Relaxed surfaces of SiMgIn2P4 (I-42m)

Miller indices refer to the conventional cell with roughly a = 5.8 Å, c = 10.9 Å. A slab's termination, or an adsorbate's site, needn't be the most stable one. Unless it was free, the lattice is the bulk crystal's, which may come from another functional.

A (102) slab with H added as an adsorbate (1 H, 8 In, 4 Mg, 16 P and 4 Si atoms, net moment 1 μB), relaxed in r2SCAN+rVV10 with the first 16 atoms held:
33
Lattice="5.7964 0 0 0 15.9598 0 0 0 20.6624" pbc="T T F"
P 1.357 4.13 5.739
P 1.618 8.274 5.846
P 1.648 11.84 5.915
P 1.167 0.007 5.981
Mg 2.615 2.058 6.387
In 2.659 6.043 6.556
Si 2.618 10 6.645
In 2.661 14.081 6.614
Mg 0.099 7.967 7.902
In 0.051 12.012 7.913
Si 0.147 0.038 7.951
P 4.58 1.84 8
In 0.237 3.96 8.001
P 4.327 9.977 8.024
P 4.584 14.17 8.212
P 4.402 5.955 8.376
P 1.527 15.813 9.788
P 1.644 7.682 9.946
In 3.06 1.894 10.064
P 1.363 11.865 10.138
P 1.705 4.054 10.157
Si 3.034 5.895 10.199
In 2.927 9.858 10.269
Mg 3.07 13.744 10.31
Si 5.294 11.85 11.35
In 5.532 7.863 11.573
In 5.622 15.506 11.59
Mg 5.574 4.123 11.742
P 4.624 1.805 12.108
P 4.003 5.971 12.202
P 4.472 10.01 12.299
P 4.473 13.561 12.49
H 3.681 1.66 13.154

A (102) slab with H added as an adsorbate (1 H, 8 In, 4 Mg, 16 P and 4 Si atoms, net moment 1 μB), relaxed in r2SCAN+rVV10 with the first 16 atoms held:
33
Lattice="5.7964 0 0 0 15.9598 0 0 0 20.6624" pbc="T T F"
P 1.357 4.13 5.739
P 1.618 8.274 5.846
P 1.648 11.84 5.915
P 1.167 0.007 5.981
Mg 2.615 2.058 6.387
In 2.659 6.043 6.556
Si 2.618 10 6.645
In 2.661 14.081 6.614
Mg 0.099 7.967 7.902
In 0.051 12.012 7.913
Si 0.147 0.038 7.951
P 4.58 1.84 8
In 0.237 3.96 8.001
P 4.327 9.977 8.024
P 4.584 14.17 8.212
P 4.402 5.955 8.376
P 1.51 15.914 9.79
P 1.675 7.703 9.964
In 3.138 1.957 10.147
P 1.421 11.834 10.103
P 1.674 4.057 10.169
Si 3.031 5.876 10.207
Mg 2.94 13.845 10.199
In 3.004 9.851 10.271
In 5.631 0.037 11.642
In 5.564 7.788 11.598
Mg 5.497 3.89 11.776
Si 0.104 11.692 11.886
P 4.717 13.621 12.045
P 4.042 5.903 12.184
P 4.535 9.987 12.314
P 4.211 1.828 12.457
H 4.166 13.568 13.347

A (102) slab with H added as an adsorbate (1 H, 8 In, 4 Mg, 16 P and 4 Si atoms, net moment 1 μB), relaxed in r2SCAN+rVV10 with the first 16 atoms held:
33
Lattice="5.7964 0 0 0 15.9598 0 0 0 20.6624" pbc="T T F"
P 1.357 4.13 5.739
P 1.618 8.274 5.846
P 1.648 11.84 5.915
P 1.167 0.007 5.981
Mg 2.615 2.058 6.387
In 2.659 6.043 6.556
Si 2.618 10 6.645
In 2.661 14.081 6.614
Mg 0.099 7.967 7.902
In 0.051 12.012 7.913
Si 0.147 0.038 7.951
P 4.58 1.84 8
In 0.237 3.96 8.001
P 4.327 9.977 8.024
P 4.584 14.17 8.212
P 4.402 5.955 8.376
P 1.525 15.837 9.797
P 1.67 7.711 9.963
In 3.091 1.9 10.109
P 1.723 4.056 10.142
P 1.349 11.85 10.108
Si 3.039 5.908 10.2
In 2.96 9.9 10.275
Mg 3.025 13.737 10.276
In 5.552 7.849 11.596
In 5.605 15.448 11.613
Mg 5.592 4.11 11.723
Si 0.023 11.776 11.941
P 4.693 1.775 12.083
P 4.022 5.95 12.195
P 4.483 9.993 12.293
P 4.419 13.483 12.406
H 1.027 11.706 13.043

A (102) slab with H added as an adsorbate (1 H, 8 In, 4 Mg, 16 P and 4 Si atoms, net moment 1 μB), relaxed in r2SCAN+rVV10 with the first 16 atoms held:
33
Lattice="5.7964 0 0 0 15.9598 0 0 0 20.6624" pbc="T T F"
P 1.357 4.13 5.739
P 1.618 8.274 5.846
P 1.648 11.84 5.915
P 1.167 0.007 5.981
Mg 2.615 2.058 6.387
In 2.659 6.043 6.556
Si 2.618 10 6.645
In 2.661 14.081 6.614
Mg 0.099 7.967 7.902
In 0.051 12.012 7.913
Si 0.147 0.038 7.951
P 4.58 1.84 8
In 0.237 3.96 8.001
P 4.327 9.977 8.024
P 4.584 14.17 8.212
P 4.402 5.955 8.376
P 1.502 15.881 9.79
P 1.597 7.694 9.993
Si 2.968 5.912 10.132
P 1.424 11.815 10.141
In 3.142 1.905 10.153
P 1.701 4.039 10.153
In 2.999 9.776 10.254
Mg 2.976 13.836 10.256
Si 5.508 11.817 11.527
In 5.546 15.737 11.597
Mg 5.588 3.64 11.779
P 4.4 5.883 11.834
In 0.179 7.917 12.138
P 4.517 10.018 12.279
P 4.495 13.55 12.313
P 4.228 1.685 12.434
H 1.115 7.598 13.56

A (102) slab (8 In, 4 Mg, 16 P and 4 Si atoms), relaxed in r2SCAN+rVV10 with the first 16 atoms held:
32
Lattice="5.7964 0 0 0 15.9598 0 0 0 20.6624" pbc="T T F"
P 1.357 4.13 5.739
P 1.618 8.274 5.846
P 1.648 11.84 5.915
P 1.167 0.007 5.981
Mg 2.615 2.058 6.387
In 2.659 6.043 6.556
Si 2.618 10 6.645
In 2.661 14.081 6.614
Mg 0.099 7.967 7.902
In 0.051 12.012 7.913
Si 0.147 0.038 7.951
P 4.58 1.84 8
In 0.237 3.96 8.001
P 4.327 9.977 8.024
P 4.584 14.17 8.212
P 4.402 5.955 8.376
P 1.504 15.881 9.787
P 1.684 7.666 9.952
P 1.43 11.857 10.138
In 3.134 1.917 10.162
P 1.681 4.036 10.164
Si 3.044 5.838 10.21
In 2.949 9.821 10.249
Mg 2.997 13.869 10.258
Si 5.518 11.834 11.517
In 5.556 7.754 11.55
In 5.558 15.792 11.608
Mg 5.513 3.816 11.777
P 4.064 5.866 12.18
P 4.546 9.996 12.249
P 4.517 13.56 12.315
P 4.257 1.744 12.423
